Relaxed structures from a DFT study of a Si dangling bond (backed by three Si) near the interface of SiO2 on Si(001) (model 3)

They can include metastable forms and reference structures, such as a clean host or a free molecule. Learned potentials proposed many of the starting structures, and made any amorphous part.

A reaction's end (H7O69Si133, net moment 1 μB), relaxed in HSE06:
209
Lattice="10.8886 0 0 0 10.8886 0 0.5359 0.1607 30.0152" pbc="T T T"
O 2.821 8.182 0.173
O 8.322 2.695 0.274
Si 4.411 4.127 0.648
Si 1.67 7.09 0.628
Si 3.941 9.303 0.641
Si 1.312 1.285 0.74
Si 7.249 1.554 0.788
Si 9.164 9.103 0.786
Si 9.437 3.759 0.859
Si 7.496 7.37 0.925
Si 2.83 5.409 1.876
Si 2.838 0.016 1.993
Si 8.339 5.485 2.034
Si 0.106 8.192 1.994
Si 5.572 8.194 1.972
Si 5.677 2.768 2.065
Si 8.296 10.841 2.12
Si 0.052 2.602 2.194
Si 4.233 1.379 3.342
Si 1.497 4.076 3.338
Si 4.223 6.754 3.294
Si 6.98 4.141 3.434
Si 9.73 6.783 3.406
Si 1.464 9.556 3.37
Si 6.846 9.552 3.425
Si 9.634 1.257 3.538
Si 2.862 2.729 4.705
Si 5.562 5.46 4.745
Si 2.858 8.146 4.66
Si 8.285 8.157 4.701
Si 5.539 0.039 4.777
Si 8.298 2.723 4.783
Si 0.182 5.424 4.758
Si 0.149 10.837 4.831
Si 1.507 1.369 6.101
Si 6.92 1.382 6.129
Si 4.211 4.086 6.091
Si 9.688 4.07 6.11
Si 1.531 6.807 6.088
Si 6.936 6.817 6.094
Si 4.182 9.515 6.074
Si 9.632 9.485 6.121
Si 8.304 5.435 7.435
Si 0.133 8.137 7.444
Si 5.564 8.181 7.443
Si 2.843 10.878 7.447
Si 0.143 2.709 7.473
Si 5.566 2.742 7.465
Si 2.869 5.45 7.462
Si 8.29 10.889 7.462
Si 4.202 1.367 8.788
Si 9.655 1.354 8.833
Si 1.508 4.075 8.813
Si 6.947 4.09 8.815
Si 4.225 6.816 8.828
Si 9.67 6.778 8.798
Si 1.474 9.518 8.802
Si 6.913 9.543 8.814
Si 8.289 8.146 10.118
Si 2.873 2.721 10.169
Si 8.29 2.725 10.19
Si 11.026 5.419 10.157
Si 5.599 5.451 10.174
Si 2.84 8.179 10.173
Si 5.547 10.926 10.155
Si 11.018 10.87 10.176
Si 1.516 1.348 11.512
Si 6.876 1.393 11.543
Si 4.246 4.084 11.53
Si 9.674 4.084 11.54
Si 1.499 6.768 11.514
Si 6.962 6.81 11.529
Si 9.623 9.489 11.486
Si 4.187 9.584 11.517
Si 11.056 2.704 12.848
Si 10.957 8.085 12.823
Si 5.575 8.217 12.803
Si 8.214 10.835 12.799
Si 2.908 5.446 12.88
Si 8.319 5.449 12.911
Si 2.848 10.92 12.94
Si 5.561 2.77 12.977
Si 9.598 1.31 14.053
Si 1.428 9.434 14.119
Si 1.558 4.051 14.21
Si 4.276 6.888 14.192
Si 6.88 9.519 14.24
Si 6.964 4.158 14.331
Si 9.656 6.789 14.317
Si 4.198 1.406 14.369
Si 10.875 10.747 15.373
Si 8.375 2.672 15.508
Si 2.814 8.171 15.508
Si 11.1 5.388 15.565
Si 5.758 5.757 15.637
Si 8.245 8.183 15.626
Si 3.035 2.969 15.74
Si 5.579 10.899 15.658
O 1.048 0.864 16.111
Si 10.105 3.646 16.752
Si 4.207 4.625 16.845
Si 7.262 1.15 16.902
Si 1.784 6.557 16.87
Si 4.004 9.628 16.873
Si 9.387 9.749 16.878
Si 0.812 2.009 17.229
O 2.326 2.602 17.227
Si 6.899 7.127 17.244
O 3.005 5.604 17.402
O 8.339 10.905 17.407
H 3.095 10.562 17.591
O 5.008 4.003 18.116
H 9.695 4.038 18.112
O 6.743 1.999 18.195
O 1.057 7.2 18.176
O 9.982 8.985 18.2
Si 5.371 8.537 18.377
O 11.185 1.25 18.559
Si 6.299 3.402 18.862
O 7.543 4.45 18.884
O 9.546 6.437 18.932
Si 10.605 7.673 18.927
Si 7.974 6.013 19.11
O 5.981 9.816 19.231
O 4.765 7.521 19.523
Si 10.91 1.238 20.144
O 5.827 3.119 20.363
O 11.032 8.125 20.419
O 9.323 1.175 20.51
O 4.664 0.786 20.744
O 0.659 2.592 20.713
O 7.707 6.304 20.698
Si 5.647 10.398 20.711
O 0.688 10.765 20.732
O 3.249 2.945 21.025
Si 4.563 7.669 21.128
Si 4.715 2.332 21.221
O 1.595 4.95 21.43
Si 10.922 9.426 21.37
O 7.033 10.88 21.358
O 3.045 7.246 21.477
O 4.906 9.205 21.527
Si 8.589 0.237 21.621
Si 1.783 3.332 21.592
O 9.344 9.697 21.622
O 5.533 6.706 21.976
Si 7.017 6.107 22.154
Si 2.339 6.069 22.328
O 6.957 4.555 22.621
O 5.223 2.502 22.75
O 0.769 9.153 22.771
O 8.745 0.931 23.062
O 1.537 2.813 23.096
O 3.482 5.253 23.129
O 7.761 6.934 23.329
O 1.36 6.702 23.434
Si 6.197 3.491 23.585
H 1.971 3.241 23.838
Si 0.674 8.065 23.954
O 10.043 7.723 24.29
O 7.229 2.579 24.421
Si 8.088 1.214 24.499
O 5.322 4.32 24.664
Si 3.921 5.107 24.664
Si 8.584 7.222 24.689
O 7.143 10.843 24.924
O 2.732 4.218 25.328
O 4.072 6.553 25.349
O 1.379 8.644 25.267
O 9.315 1.438 25.527
O 8.69 5.846 25.554
O 7.931 8.413 25.575
O 5.42 8.831 25.738
Si 6.857 9.578 25.902
H 2.85 10.6 25.902
O 0.758 2.691 26.187
Si 4.545 7.65 26.439
Si 2.149 9.432 26.445
Si 10.15 2.234 26.65
Si 2.041 3.563 26.633
O 9.344 3.61 26.979
Si 8.973 5.194 27.008
O 3.237 8.375 27.063
O 3.143 2.621 27.337
O 5.328 4.149 27.439
O 6.912 10.196 27.407
O 5.416 6.831 27.546
O 1.651 4.757 27.635
O 1.081 9.943 27.553
O 10.218 6.002 27.686
O 5.377 1.446 27.778
O 10.345 1.178 27.872
O 7.628 5.374 27.885
Si 4.585 2.827 28.03
H 8.649 8.232 28.021
Si 6.038 5.447 28.123
H 8.099 7.795 28.26
Si 6.156 0.222 28.507
Si 0.588 5.51 28.583
Si 11.039 10.774 28.581
O 9.95 9.76 29.236
O 1.384 6.704 29.323
O 5.114 10.174 29.322
O 7.221 0.905 29.503
O 4.419 3.139 29.609
O 10.894 4.45 29.642
O 5.768 5.372 29.725
H 2.409 2.412 29.812
O 1.006 0.37 29.855

A reaction's end (H7O69Si133, net moment 1 μB), relaxed in HSE06:
209
Lattice="10.8886 0 0 0 10.8886 0 0.5359 0.1607 30.0152" pbc="T T T"
O 2.824 8.184 0.183
O 8.321 2.7 0.281
Si 4.415 4.114 0.641
Si 1.671 7.09 0.63
Si 1.31 1.295 0.744
Si 3.942 9.308 0.651
Si 7.253 1.554 0.795
Si 7.469 7.379 0.826
Si 9.161 9.111 0.793
Si 9.434 3.768 0.862
Si 2.836 5.409 1.871
Si 2.836 0.023 1.996
Si 8.334 5.513 2.007
Si 0.107 8.198 1.997
Si 5.583 8.209 1.977
Si 5.678 2.767 2.069
Si 8.301 10.846 2.133
Si 0.047 2.608 2.199
Si 4.233 1.382 3.346
Si 1.497 4.082 3.336
Si 4.228 6.759 3.288
Si 6.984 4.157 3.421
Si 9.726 6.786 3.404
Si 1.465 9.56 3.372
Si 6.844 9.565 3.438
Si 9.634 1.265 3.547
Si 2.861 2.734 4.707
Si 5.563 5.464 4.741
Si 2.859 8.148 4.657
Si 8.285 8.163 4.708
Si 5.535 0.042 4.785
Si 8.294 2.736 4.78
Si 0.175 5.428 4.754
Si 0.15 10.841 4.835
Si 1.508 1.373 6.104
Si 6.918 1.391 6.128
Si 4.212 4.091 6.089
Si 9.686 4.074 6.111
Si 1.527 6.811 6.082
Si 6.934 6.82 6.096
Si 4.178 9.516 6.077
Si 9.633 9.492 6.125
Si 8.302 5.439 7.437
Si 0.133 8.14 7.445
Si 5.562 8.183 7.445
Si 0.142 2.713 7.473
Si 5.564 2.746 7.465
Si 2.866 5.453 7.459
Si 2.841 10.881 7.45
Si 8.288 10.895 7.461
Si 4.201 1.37 8.789
Si 9.653 1.358 8.834
Si 1.507 4.078 8.812
Si 6.946 4.093 8.816
Si 4.222 6.818 8.828
Si 9.668 6.782 8.799
Si 1.472 9.521 8.804
Si 6.912 9.547 8.814
Si 8.287 8.149 10.118
Si 2.871 2.723 10.169
Si 8.287 2.728 10.191
Si 11.025 5.422 10.157
Si 5.596 5.452 10.173
Si 2.838 8.181 10.174
Si 5.546 10.928 10.156
Si 11.015 10.872 10.177
Si 1.514 1.35 11.512
Si 6.875 1.395 11.544
Si 4.244 4.085 11.53
Si 9.672 4.086 11.54
Si 1.497 6.77 11.515
Si 6.96 6.812 11.527
Si 9.621 9.492 11.487
Si 4.185 9.586 11.517
Si 11.054 2.705 12.848
Si 10.955 8.087 12.823
Si 5.573 8.218 12.803
Si 8.211 10.837 12.801
Si 2.906 5.447 12.881
Si 8.317 5.45 12.909
Si 2.846 10.921 12.939
Si 5.558 2.771 12.978
Si 9.596 1.311 14.054
Si 1.426 9.435 14.119
Si 1.556 4.051 14.209
Si 4.275 6.889 14.191
Si 6.878 9.52 14.241
Si 6.962 4.159 14.33
Si 9.654 6.79 14.317
Si 4.195 1.407 14.369
Si 10.873 10.747 15.374
Si 8.372 2.673 15.508
Si 2.812 8.172 15.506
Si 11.097 5.389 15.563
Si 5.756 5.757 15.637
Si 8.242 8.183 15.626
Si 3.032 2.969 15.74
Si 5.576 10.898 15.659
O 1.045 0.864 16.113
Si 10.103 3.647 16.751
Si 4.205 4.625 16.845
Si 7.259 1.149 16.901
Si 1.782 6.557 16.868
Si 4.002 9.626 16.875
Si 9.384 9.749 16.878
Si 0.809 2.01 17.229
O 2.323 2.603 17.227
Si 6.897 7.125 17.244
O 3.003 5.604 17.4
O 8.337 10.905 17.406
H 3.092 10.559 17.593
O 5.005 4.003 18.117
H 9.694 4.04 18.111
O 6.74 1.997 18.194
O 1.055 7.2 18.173
O 9.979 8.984 18.2
Si 5.368 8.533 18.379
O 11.178 1.255 18.559
Si 6.296 3.4 18.862
O 7.542 4.447 18.883
O 9.545 6.435 18.931
Si 10.604 7.672 18.925
Si 7.973 6.01 19.109
O 5.976 9.812 19.232
O 4.764 7.516 19.525
Si 10.907 1.239 20.145
O 5.825 3.116 20.363
O 11.034 8.122 20.416
O 9.321 1.174 20.516
O 4.663 0.781 20.748
O 0.658 2.591 20.716
O 7.707 6.299 20.697
Si 5.646 10.393 20.713
O 0.688 10.764 20.725
O 3.248 2.942 21.028
Si 4.564 7.663 21.131
Si 4.715 2.328 21.223
O 1.593 4.948 21.434
Si 10.925 9.425 21.366
O 7.034 10.873 21.357
O 3.046 7.242 21.482
O 4.909 9.199 21.53
Si 8.589 0.231 21.622
Si 1.782 3.33 21.595
O 9.347 9.693 21.619
O 5.534 6.697 21.977
Si 7.02 6.099 22.154
Si 2.337 6.066 22.332
O 6.965 4.547 22.622
O 5.224 2.5 22.751
O 0.777 9.155 22.764
O 8.74 0.916 23.067
O 1.537 2.809 23.099
O 3.478 5.249 23.133
O 7.766 6.929 23.326
O 1.353 6.703 23.435
Si 6.203 3.485 23.586
H 1.974 3.235 23.841
Si 0.674 8.071 23.951
O 10.038 7.747 24.285
O 7.227 2.565 24.424
Si 8.09 1.202 24.506
O 5.33 4.322 24.662
Si 3.926 5.105 24.666
Si 8.591 7.216 24.685
O 7.155 10.829 24.946
O 2.744 4.212 25.335
O 4.075 6.553 25.345
O 1.382 8.649 25.262
O 9.325 1.431 25.523
O 8.725 5.833 25.533
O 7.917 8.381 25.59
O 5.415 8.833 25.754
Si 6.862 9.562 25.92
H 2.854 10.597 25.916
O 0.768 2.685 26.182
Si 4.54 7.645 26.444
Si 2.147 9.429 26.45
Si 10.16 2.228 26.644
Si 2.051 3.553 26.636
O 9.353 3.601 26.972
Si 8.983 5.184 26.993
O 3.229 8.364 27.066
O 3.149 2.604 27.338
O 5.326 4.137 27.433
O 6.927 10.167 27.432
O 5.405 6.819 27.549
O 1.661 4.745 27.641
O 1.078 9.935 27.558
O 10.223 5.986 27.688
O 5.393 1.433 27.771
O 7.624 5.364 27.844
O 10.353 1.179 27.871
H 8.819 8.109 27.883
Si 4.594 2.811 28.026
Si 6.04 5.437 28.113
Si 6.166 0.212 28.514
Si 0.596 5.5 28.585
Si 11.043 10.777 28.583
O 9.946 9.78 29.247
O 1.386 6.7 29.324
O 5.114 10.176 29.33
H 7.712 7.284 29.413
O 7.225 0.901 29.512
O 4.43 3.119 29.607
O 10.903 4.443 29.646
O 5.78 5.35 29.717
O 1.019 0.375 29.85
H 2.405 2.43 29.823
